Relaxed point defects in DyPt3Si2 (C2/m)

Each is one defect in a periodic cell, named by the atoms that it adds and removes. Nearby atoms may have rearranged, and its site needn't be the most stable one. Unless it was free, the lattice is the bulk crystal's, which may come from another functional.

One Dy vacancy (Dy8Pt27Si18), relaxed in r2SCAN:
53
Lattice="-2.9656 0 9.4153 8.0659 -5.9282 -0.0032 16.1319 0 -0.0063" pbc="T T T"
Dy 16.132 -3.929 -0.006
Dy 8.066 -1.999 -0.003
Pt 21.235 -3.916 0.447
Pt 13.17 -2.012 0.45
Pt 5.062 0 0.451
Si 2.698 0 1.131
Si 18.965 -3.949 1.236
Si 10.899 -1.979 1.239
Pt 9.434 -3.963 1.83
Pt 17.5 -1.965 1.827
Pt 9.433 0 1.817
Si 6.858 -4.013 2.02
Si 14.924 -1.915 2.017
Si 6.786 0 2.084
Dy 12.745 -3.956 2.872
Dy 4.679 -1.972 2.875
Dy 12.753 0 2.884
Pt 15.781 -3.94 3.045
Pt 7.715 -1.988 3.048
Pt -0.336 0 3.125
Pt 2.478 0 3.63
Pt 18.604 -3.961 3.657
Pt 10.538 -1.967 3.66
Si 8.948 -3.946 4.209
Si 17.014 -1.983 4.206
Si 8.955 0 4.214
Pt 6.583 -3.94 4.704
Pt 14.649 -1.988 4.701
Pt 6.583 0 4.704
Si 4.219 -3.946 5.199
Si 12.285 -1.983 5.196
Si 4.212 0 5.195
Pt 10.694 -3.961 5.745
Pt 2.628 -1.967 5.748
Pt 10.688 0 5.779
Pt 13.503 0 6.284
Pt 13.517 -3.94 6.358
Pt 5.451 -1.988 6.361
Dy 16.553 -3.956 6.53
Dy 8.487 -1.972 6.534
Dy 0.413 0 6.525
Si 6.38 0 7.325
Si 6.309 -4.013 7.389
Si 14.375 -1.915 7.386
Pt 3.732 -3.963 7.579
Pt 11.798 -1.965 7.576
Pt 3.733 0 7.592
Si 10.334 -3.949 8.167
Si 2.268 -1.979 8.17
Si 10.469 0 8.278
Pt 8.063 -3.916 8.956
Pt -0.003 -2.012 8.959
Pt 8.104 0 8.958

One Pt vacancy (Dy9Pt26Si18), relaxed in r2SCAN:
53
Lattice="-2.9656 0 9.4153 8.0659 -5.9282 -0.0032 16.1319 0 -0.0063" pbc="T T T"
Dy 16.109 0 -0.001
Pt 5.162 0 0.214
Pt 21.229 -4.059 0.476
Pt 13.163 -1.87 0.48
Si 2.881 0 1.217
Si 18.967 -3.965 1.252
Si 10.901 -1.963 1.256
Pt 9.418 -3.958 1.819
Pt 17.484 -1.97 1.816
Pt 9.439 0 1.8
Si 6.762 0 1.993
Si 6.804 -3.957 2.105
Si 14.87 -1.971 2.102
Dy 12.753 -3.965 2.932
Dy 4.687 -1.963 2.935
Pt 15.777 -3.973 3.034
Pt 7.711 -1.955 3.037
Dy 12.753 0 2.961
Pt -0.3 0 3.092
Pt 18.59 -3.947 3.663
Pt 10.524 -1.981 3.666
Pt 2.542 0 3.652
Si 8.973 -3.958 4.224
Si 17.038 -1.971 4.22
Si 8.957 0 4.196
Pt 6.592 -3.969 4.698
Pt 14.658 -1.959 4.695
Pt 6.59 0 4.696
Si 4.213 -3.927 5.217
Si 12.279 -2.001 5.213
Si 4.173 0 5.369
Pt 10.707 -3.989 5.791
Pt 2.641 -1.939 5.794
Pt 10.707 0 5.752
Pt 13.503 -3.979 6.315
Pt 5.437 -1.95 6.318
Pt 13.511 0 6.358
Dy 16.553 -3.955 6.478
Dy 8.487 -1.974 6.482
Dy 0.444 0 6.55
Si 6.37 -3.934 7.298
Si 14.436 -1.994 7.295
Si 6.386 0 7.261
Pt 3.708 -3.911 7.609
Pt 11.774 -2.017 7.605
Si 10.32 0 8.146
Si 10.285 -3.954 8.174
Si 2.22 -1.974 8.177
Pt 8.052 0 8.92
Pt 8.036 -3.886 8.977
Pt -0.03 -2.043 8.98
Dy 13.167 -3.952 9.377
Dy 5.101 -1.976 9.38

One Si vacancy (Dy9Pt27Si17), relaxed in r2SCAN:
53
Lattice="-2.9656 0 9.4153 8.0659 -5.9282 -0.0032 16.1319 0 -0.0063" pbc="T T T"
Dy 0.011 0 0
Pt 21.231 -3.951 0.441
Pt 13.165 -1.978 0.444
Pt 5.11 0 0.436
Si 18.985 -3.942 1.235
Si 10.919 -1.987 1.238
Si 2.856 0 1.291
Pt 9.452 -3.952 1.805
Pt 17.518 -1.976 1.802
Pt 9.458 0 1.825
Si 6.784 -3.938 2.099
Si 14.85 -1.99 2.095
Si 6.796 0 2.111
Dy 12.754 0 2.916
Dy 12.736 -4.023 3.01
Dy 4.67 -1.905 3.013
Pt 15.802 -3.955 3.075
Pt 7.737 -1.973 3.078
Pt -0.347 0 3.053
Pt 18.608 -3.944 3.646
Pt 10.542 -1.984 3.649
Pt 2.519 0 3.679
Si 8.978 -3.99 4.196
Si 17.044 -1.938 4.193
Si 8.932 0 4.207
Pt 6.599 -3.955 4.716
Pt 14.665 -1.973 4.713
Pt 6.621 0 4.784
Si 4.207 -3.935 5.204
Si 12.273 -1.994 5.201
Pt 10.727 -3.991 5.734
Pt 2.662 -1.937 5.737
Pt 10.674 0 5.751
Pt 13.476 -3.959 6.315
Pt 5.41 -1.969 6.318
Pt 13.48 0 6.332
Dy 16.6 -3.914 6.521
Dy 8.534 -2.014 6.524
Dy 0.417 0 6.485
Si 6.36 -3.942 7.289
Si 14.425 -1.986 7.286
Si 6.323 0 7.253
Pt 3.723 -3.937 7.583
Pt 11.789 -1.991 7.58
Pt 3.777 0 7.555
Si 10.36 -3.989 8.152
Si 2.294 -1.939 8.155
Si 10.309 0 8.183
Pt 8.072 -3.951 8.922
Pt 0.006 -1.978 8.926
Pt 8.017 0 8.92
Dy 13.169 -3.969 9.405
Dy 5.103 -1.959 9.408
